Relaxed structures: amorphous As15S85

A learned potential made each cell by melting and quenching, and DFT then relaxed it at 0 K.

A cell of the glass, with its volume free (As16S88), relaxed in r2SCAN+rVV10:
104
Lattice="14.1939 0 0 0 14.1939 0 0 0 14.1939" pbc="T T T"
S 13.338 1.095 0.592
S 10.725 13.258 0.75
S 13.701 6.87 0.943
As 11.728 11.205 0.856
S 5.388 10.039 1.029
S 13.81 12.124 1.202
S 0.831 10.499 1.349
S 4.781 2.066 1.385
S 12.49 2.798 1.369
S 6.74 11.484 1.413
S 2.568 5.713 1.8
S 8.783 6.874 1.826
As 4.32 14.132 2.102
S 9.476 5.016 2.219
S 2.085 0.08 2.492
As 0.442 5.892 2.791
As 2.72 8.45 2.902
S 7.147 7.249 3.011
S 4.772 3.171 3.072
S 7.957 1.376 3.162
As 7.842 10.548 3.181
S 3.767 6.457 3.256
S 11.183 8.916 3.299
As 11.329 5.335 3.61
S 8.998 12.409 3.777
S 0.786 7.762 3.955
S 4.351 11.267 4.013
S 12.623 13.214 4
S 12.986 11.129 4.098
As 6.836 3.064 4.177
S 1.398 2.965 4.517
S 10.782 7.374 4.495
As 7.361 13.813 4.49
S 1.966 13.936 4.487
S 13.631 2.388 4.658
S 3.08 9.821 4.691
S 6.174 10.755 4.801
As 7.742 7.114 5.216
S 11.477 13.787 5.414
S 2.474 1.502 5.462
S 10.409 4.374 5.465
S 5.52 7.485 5.687
S 12.115 10.557 5.839
S 5.956 2.004 6.016
S 8.457 9.144 6.001
S 5.112 5.569 6.278
S 8.543 0.043 6.453
S 12.939 2.604 6.566
S 12.064 4.464 6.672
S 7.74 1.895 7.001
S 0.808 10.817 7.242
S 13.052 11.641 7.293
S 13.661 7.577 7.387
S 1.952 4.972 7.539
S 2.02 12.39 7.61
As 9.299 7.911 7.693
S 5.191 10.843 7.797
S 5.37 12.839 7.765
As 1.675 7.257 7.873
S 9.551 11.395 8.105
S 5.179 5.661 8.341
S 10.45 9.677 8.644
S 11.336 0.73 8.843
S 0.904 4.029 8.988
S 7.11 5.828 8.995
S 7.569 7.829 9.188
As 7.107 13.417 9.207
As 3.551 10.242 9.314
As 13.427 8.391 9.487
S 4.627 1.917 9.641
S 8.05 11.433 9.585
S 2.559 12.263 9.608
S 12.981 14.127 9.664
S 11.728 6.881 9.877
S 1.198 7.346 10.072
S 9.885 0.785 10.295
S 12.454 3.099 10.496
S 2.128 3.901 10.644
S 2.865 1.989 10.7
S 5.99 3.062 10.659
S 9.314 4.249 10.828
S 13.562 1.52 11.061
S 4.714 7.91 11.121
S 4.774 9.989 11.217
S 5.906 13.204 11.181
S 10.556 7.81 11.313
As 10.572 2.544 11.662
S 0.689 10.604 12.015
S 8.895 5.29 12.533
S 6.222 2.365 12.582
S 13.277 9.524 12.646
S 7.304 13.354 12.618
S 7.879 1.188 12.715
S 3.746 7.249 12.755
S 11.732 10.857 12.806
S 10.536 6.523 12.879
S 2.332 12.961 13.511
S 11.913 0.137 13.658
As 2.224 10.688 13.753
S 13.963 5.289 13.86
S 12.267 4.144 14.04
S 6.447 8.669 13.958
S 5.376 7.015 14.141
S 4.235 13.396 14.089

A cell of the glass, with its volume free (As14S83), relaxed in r2SCAN+rVV10:
97
Lattice="13.9751 0 0 0 13.9751 0 0 0 13.9751" pbc="T T T"
As 10.128 6.248 0.244
S 12.745 2.14 0.719
S 5.128 6.573 0.655
S 11.875 7.607 0.8
As 12.687 10.903 0.796
S 1.152 13.464 0.762
As 3.758 10.738 0.926
S 6.376 12.739 0.986
S 8.959 3.064 1.103
S 5.821 3.248 1.228
S 3.791 3.523 1.303
S 0.572 9.704 1.388
S 13.548 3.965 1.492
S 11.113 9.4 1.474
S 8.504 6.978 1.63
As 8.35 11.748 1.563
S 2.911 0.11 1.759
S 2.081 6.493 1.802
As 4.045 5.516 2.347
S 4.865 9.784 2.729
S 9.056 13.589 2.733
S 12.159 4.619 2.755
S 9.242 2.951 3.02
S 0.943 10.603 3.199
S 13.14 0.719 3.543
S 1.144 6.121 3.59
As 9.114 6.384 3.746
S 2.349 13.863 3.677
S 4.631 11.435 3.933
S 0.987 1.435 4.027
S 8.109 4.319 4.095
S 7.914 9.26 4.436
S 7.222 7.331 4.559
S 9.4 12.839 4.601
S 12.855 4.037 4.707
As 2.086 7.893 4.666
S 0.297 9.365 4.692
S 11.37 12.251 4.788
S 12.436 13.884 5.363
As 3.64 10.524 5.769
S 5.024 0.851 5.894
S 11.619 5.049 5.877
S 10.096 2.43 6.144
S 12.567 6.937 6.172
S 11.03 8.232 6.404
S 8.135 9.954 6.374
S 6.9 11.583 6.381
S 1.932 11.954 6.468
As 2.523 5.031 6.648
S 1.921 7.215 6.824
S 3.221 1.034 6.856
S 6.491 1.816 7.007
S 5.152 11.261 7.338
S 9.031 3.719 7.391
S 5.472 5.874 7.629
S 7.929 0.521 7.657
S 0.784 3.94 7.67
As 11.57 1.94 7.839
S 5.312 7.906 7.764
S 2.678 13.269 7.829
S 10.372 7.867 8.357
S 3.846 4.962 8.484
S 12.532 12.714 8.718
S 10.87 13.897 8.71
S 10.133 3.232 9.086
S 6.22 8.689 9.475
S 5.385 0.137 9.623
S 0.685 4.6 9.604
S 8.153 11.802 9.59
As 12.686 5.713 9.667
S 11.515 8.837 9.719
S 13.373 7.874 9.825
As 7.624 0.069 9.893
S 7.702 5.4 10.01
S 2.262 1.714 10.279
S 4.776 9.678 10.472
S 13.533 13.119 10.499
S 6.684 3.784 10.821
S 9.44 5.822 11.008
S 7.713 10.992 11.414
S 4.875 13.399 11.461
S 12.567 5.402 11.931
S 11.66 3.55 11.987
S 5.199 4.619 11.958
S 12.307 12.474 11.975
S 4.538 8.371 12.162
As 2.499 1.64 12.351
S 9.118 7.288 12.432
S 12.845 10.519 12.535
S 9.394 10.734 12.543
S 4.738 1.019 12.703
S 13.117 2.286 12.715
S 1.766 13.36 12.851
S 3.078 9.179 13.276
S 5.605 11.281 13.746
As 6.479 4.964 13.814
S 9.627 12.384 13.753

A cell of the glass, with its volume free (As16S88), relaxed in r2SCAN+rVV10:
104
Lattice="14.1444 0 0 0 14.1444 0 0 0 14.1444" pbc="T T T"
S 7.322 0.957 0.279
S 8.461 5.216 0.282
S 6.849 6.454 0.453
S 8.349 9.384 0.464
S 12.529 13.423 0.46
As 3.31 13.729 1.112
S 4.199 1.653 1.192
S 1.672 8.72 1.21
S 12.398 2.501 1.449
S 5.002 12.17 1.477
S 7.311 8.005 1.667
S 12.136 4.436 1.968
As 0.46 1.931 2.091
As 3.762 8.658 2.117
As 8.535 3.922 2.171
S 1.226 5.172 2.311
S 3.278 5.382 2.294
S 6.282 3.85 2.64
S 0.522 9.6 2.677
S 10.929 11.115 2.832
S 7.936 12.761 2.82
S 1.774 11.166 3.101
S 8.441 0.514 3.302
S 5.958 12.273 3.275
S 0.812 3.59 3.561
S 3.681 6.892 3.605
S 9.271 5.394 3.715
S 0.294 0.422 3.793
S 3.361 10.124 3.849
S 12.582 11.691 3.864
As 11.09 4.065 3.98
As 9.842 9.402 3.982
As 12.262 13.954 4.019
As 12.601 7.281 4.471
S 5.925 4.333 4.569
S 5.528 1.104 4.993
S 8.997 0.105 5.319
S 12.118 5.338 5.537
S 11.39 8.907 5.524
S 8.469 10.465 5.471
S 6.568 2.747 5.723
S 0.25 7.41 5.88
S 7.29 7.386 5.901
S 0.75 9.399 5.942
As 9.686 2.112 6.068
S 2.084 4.699 6.327
S 12.276 13.92 6.279
S 11.954 1.768 6.447
S 4.668 0.16 6.582
S 2.741 2.714 6.764
S 3.503 5.872 7.081
As 8.564 8.86 7.082
S 5.858 12.7 7.052
S 1.062 1.804 7.428
S 7.03 5.993 7.396
S 8.818 5.164 7.912
S 3.367 9.437 8.036
S 1.11 11.928 8.107
S 9.017 1.811 8.233
As 1.047 9.663 8.168
S 8.88 12.693 8.245
S 11.141 7.378 8.511
S 7.014 9.598 8.57
S 6.933 13.024 8.797
S 9.957 0.188 8.943
S 3.255 5.462 9.179
S 9.532 6.413 9.39
As 4.166 10.994 9.426
As 0.755 2.804 9.474
S 6.368 3.496 9.718
S 12.761 6.902 9.658
S 13.037 1.57 9.909
S 2.133 12.056 9.856
S 5.26 1.867 10.085
S 4.661 6.582 10.084
S 8.344 9.833 10.134
S 2.055 1.509 10.885
As 3.12 8.065 10.906
S 12.91 8.532 10.906
S 10.845 3.805 11.06
S 3.691 2.573 11.347
S 4.272 9.903 11.448
S 7.518 3.831 11.473
S 9.107 2.611 11.597
S 12.32 2.558 11.603
S 7.794 8.439 11.551
S 8.321 13.273 11.643
S 13.749 13.058 11.717
S 0.756 5.468 11.976
S 5.15 13.392 12.223
S 11.712 8.103 12.524
S 0.012 11.22 12.554
S 10.632 11.344 12.699
S 10.062 13.397 12.669
S 2.607 5.415 12.835
S 3.268 7.339 13.091
S 7.028 9.637 13.072
S 3.389 12.854 13.169
S 14.059 -0.001 13.392
S 13.411 5.42 13.4
As 6.992 12.932 13.478
S 5.689 2.011 13.942
S 13.004 7.355 13.942
As 12.459 11.161 14.069

A cell of the glass, with its volume free (As14S83), relaxed in r2SCAN+rVV10:
97
Lattice="13.8123 0 0 0 13.8123 0 0 0 13.8123" pbc="T T T"
S 9.921 1.675 0.026
S 9.992 9.205 0.002
S 5.302 11.644 0.05
S 13.124 1.294 0.198
S 7.134 7.425 0.272
S 12.323 5.357 0.594
As 5.653 3.852 0.656
As 1.4 1.994 0.806
S 11.889 9.074 0.771
S 2.509 13.76 0.815
S 5.682 13.218 1.277
S 7.723 13.478 1.358
As 5.255 9.861 1.457
S 4.182 2.652 2.011
S 13.031 12.411 2.041
S 7.838 7.158 2.21
As 12.414 1.934 2.254
S 13.051 6.167 2.322
As 11.438 7.798 2.58
S 3.5 10.748 2.609
S 3.401 6.745 2.672
S 0.747 2.051 2.991
S 11.714 13.639 2.952
S 6.537 5.972 3.249
S 0.406 9.698 3.345
S 8.319 13.115 3.286
S 8.895 2.832 3.435
S 2.449 5.101 3.544
S 9.281 11.339 3.45
S 0.425 11.696 3.584
S 3.923 3.727 3.746
S 4.962 7.165 3.907
S 9.724 4.536 4.089
S 7.812 9.973 4.123
S 6.993 2.575 4.171
S 12.447 9.016 4.215
S 3.792 10.279 4.544
S 5.122 11.87 5.229
S 11.735 2.262 5.364
S 7.013 10.794 5.743
S 10.92 3.986 5.805
As 13.231 6.407 5.782
As 7.044 1.124 5.962
S 1.269 7.716 6.124
S 10.351 0.722 6.282
S 5.537 2.592 6.887
S 6.51 7.772 6.98
S 4.644 12.332 7.039
S 8.916 1.859 7.066
S 0.244 4.823 7.138
S 13.404 13.373 7.075
S 11.692 7.518 7.155
S 1.141 12.098 7.286
As 2.119 6.104 7.426
S 4.596 8.447 7.369
S 0.63 1.304 7.472
S 6.671 5.809 7.53
S 4.492 1.673 8.395
S 8.897 12.231 8.46
S 12.211 7.157 9.088
S 11 2.763 9.194
S 10.746 11.738 9.178
S 1.548 12.357 9.301
S 0.094 8.268 9.43
S 4.454 8.888 9.378
As 6.264 10.275 9.443
S 7.307 5.915 9.511
S 1.648 6.962 9.545
S 8.048 13.795 9.527
As 1.292 0.84 9.585
S 9.298 5.561 9.623
As 5.474 2.812 10.11
S 9.327 3.481 10.055
S 3.944 4.519 10.133
As 9.189 8.967 10.334
S 5.341 12.156 10.409
S 0.089 3.958 10.469
S 13.097 0.46 10.566
S 10.467 10.757 10.97
As 12.239 2.48 11.125
S 7.103 12.894 11.119
S 7.204 9.421 11.312
S 4.61 5.648 11.711
S 4.65 1.64 11.892
S 10.078 0.722 12.162
S 0.841 4.646 12.227
As 10.11 7.593 12.215
S 1.515 9.968 12.197
S 2.113 13.172 12.729
S 13.413 6.165 12.826
S 8.247 6.323 12.802
S 0.656 11.695 12.841
S 6.242 2.162 13.065
S 3.873 4.78 13.41
S 9.712 3.583 13.712
S 4.158 8.582 13.67
S 2.143 8.804 13.786

A cell of the glass, with its volume free (As16S87), relaxed in r2SCAN+rVV10:
103
Lattice="13.9994 0 0 0 13.9994 0 0 0 13.9994" pbc="T T T"
S 2.694 3.569 0.043
As 11.538 5.03 0.049
S 0.451 0.902 0.104
As 4.939 3.927 0.073
S 2.518 9.013 0.247
S 5.324 7.114 0.266
As 5.62 10.891 0.299
S 11.948 9.172 0.366
S 8.816 6.627 0.491
S 10.403 3.091 0.605
S 2.342 0.391 0.787
S 3.465 7.389 1.08
S 10.889 10.56 1.406
As 13.54 13.28 1.423
S 6.622 1.083 1.5
S 1.659 12.61 1.689
S 9.175 9.486 1.77
S 2.149 4.364 1.881
S 11.738 2.556 2.054
S 5.08 12.014 2.198
S 8.415 0.589 2.421
S 8.594 12.545 2.449
S 5.466 2.049 2.826
S 1.402 2.854 3.011
S 7.161 5.094 3.347
S 10.534 5.596 3.302
S 6.7 7.258 3.3
S 12.496 6.208 3.37
S 0.082 10.364 3.373
S 6.01 10.783 3.519
S 13.139 0.291 3.611
S 3.973 0.761 3.708
S 1.948 9.637 3.779
As 10.599 3.367 3.893
S 7.713 11.831 4.15
As 1.374 7.458 4.234
S 2.836 2.282 4.404
S 3.388 6.771 4.892
S 7.49 8.007 4.943
S 0.501 13.502 4.881
S 11.544 11.888 4.959
S 12.474 3.428 5.167
S 7.407 4.593 5.233
S 10.872 9.944 5.207
As 13.718 11.422 5.398
As 12.099 6.912 5.481
S 7.239 0.942 5.774
S 5.444 4.07 5.973
S 4.307 8.387 5.97
S 0.148 7.737 6.117
S 11.929 4.821 6.535
S 6.061 7.619 6.5
S 9.111 1.059 6.595
S 6.193 13.409 6.661
S 9.651 9.858 6.832
S 3.169 12.302 6.86
S 1.689 4.253 7.018
As 4.168 0.34 7.092
S 9.326 2.709 7.787
S 5.798 3.806 7.936
S 0.374 2.995 8.011
S 1.147 1.102 8.088
S 9.25 6.54 8.209
S 2.004 5.782 8.343
S 1.989 9.617 8.331
S 11.197 7.142 8.612
As 10.859 9.388 8.722
S 5.35 10.48 8.745
S 0.245 10.589 8.673
As 3.283 11.428 8.948
S 5.231 5.5 9.016
S 10.339 12.841 9.291
S 4.208 0.616 9.395
S 8.354 12.522 9.361
S 7.424 0.422 9.595
S 3.355 5.111 9.728
S 8.791 9.331 9.724
S 2.165 0.658 9.813
As 9.153 1.789 9.908
S 8.416 7.286 9.883
S 12.623 1.178 10.47
S 13.66 10.057 10.62
S 7.707 3.382 10.719
S 5.61 9.906 10.694
S 13.19 13.23 10.845
As 11.142 12.446 11.444
As 5.926 12.076 11.502
S 1.241 10.538 11.809
S 10.574 5.378 12.039
As 2.088 8.406 12.071
S 13.983 7.489 12.206
S 11.875 1.723 12.251
S 7.286 2.464 12.516
S 10.413 0.222 12.615
S 5.246 2.272 12.552
S 5.121 5.783 12.714
S 10.699 9.09 12.719
S 8.631 5.549 12.776
S 4.206 12.082 13.009
S 13.557 4.394 13.146
S 7.409 11.899 13.208
As 8.658 8.731 13.636
S 0.379 6.155 13.752

A cell of the glass, with its volume free (As14S83), relaxed in r2SCAN+rVV10:
97
Lattice="13.7062 0 0 0 13.7062 0 0 0 13.7062" pbc="T T T"
S 10.108 13.338 0.037
S 8.689 7.359 0.113
S 3.523 9.354 0.23
S 7.58 1.844 0.465
As 3.314 12.794 0.607
S 13.421 5.625 0.894
S 8.55 10.589 0.997
As 1.191 3.89 1.075
S 3.813 5.847 1.138
S 5.954 0.898 1.206
As 11.72 4.16 1.182
S 9.213 0.95 1.364
S 13.164 2.42 1.37
S 12.903 10.199 1.423
S 10.193 7.184 1.491
S 13.61 12.14 1.459
S 0.707 8.926 1.981
S 5.514 11.098 2.558
S 7.522 11.441 2.561
As 4.024 4.387 2.906
S 8.423 4.449 2.971
S 12.682 13.09 3.012
S 1.805 4.302 3.273
As 8.884 6.716 3.286
As 5.296 9.017 3.551
S 3.244 0.689 3.892
S 0.849 9.005 4.012
S 1.294 1.245 4.349
S 10.288 10.619 4.253
S 10.741 2.416 4.375
S 4.33 6.059 4.445
S 2.26 10.498 4.381
S 12.428 3.565 4.646
S 9.351 12.569 4.644
S 9.014 3.475 4.669
S 0.194 13.244 4.666
S 10.576 6.584 4.774
S 7.085 9.334 4.964
S 3.857 9.611 5.241
S 4.374 1.396 5.439
S 11.833 10.685 5.52
S 10.577 13.316 6.029
S 4.59 5.106 6.233
S 0.085 6.075 6.229
S 9.773 7.598 6.379
As 12.204 4.465 6.733
As 7.831 6.475 6.651
S 6.557 8.38 6.681
As 4.5 13.281 6.823
S 2.814 4.295 6.874
S 6.766 13.388 7.032
S 10.908 11.605 7.161
S 1.581 5.804 7.592
S 0.806 11.27 7.563
S 7.15 11.452 7.596
S 12.655 1.364 7.914
S 1.39 9.285 7.856
S 13.619 3.164 8.01
S 4.392 10.15 8.593
S 6.757 3.23 8.7
S 11.927 8.877 8.715
S 4.239 0.635 8.817
S 2.201 0.812 8.916
S 7.857 6.363 8.929
S 10.038 3.157 8.964
S 9.861 9.442 9.215
S 6.258 5.123 9.285
S 13.63 11.855 9.298
S 2.665 9.269 9.409
S 9.838 13.619 9.492
S 7.317 11.348 9.624
As 11.403 1.544 9.839
As 1.837 12.672 10.212
S 12.394 7.687 10.26
As 8.311 2.967 10.371
As 5.224 10.946 10.53
S 3.346 5.981 10.617
As 3.418 3.748 10.734
S 8.568 0.742 10.858
S 0.388 5.187 10.963
S 9.718 8.806 11.151
S 5.617 8.846 11.419
S 1.253 3.419 11.505
S 1.712 6.458 11.824
S 12.918 8.848 11.855
S 10.413 5.356 11.962
S 0.644 13.48 11.991
S 11.047 9.924 12.195
S 11.137 3.612 12.709
S 4.58 3.377 12.754
S 8.525 5.572 12.796
S 2.163 0.664 13.008
S 2.702 10.994 13.036
S 8.647 12.009 13.221
S 5.514 9.334 13.393
S 5.384 13.209 13.421
S 5.206 5.148 13.509
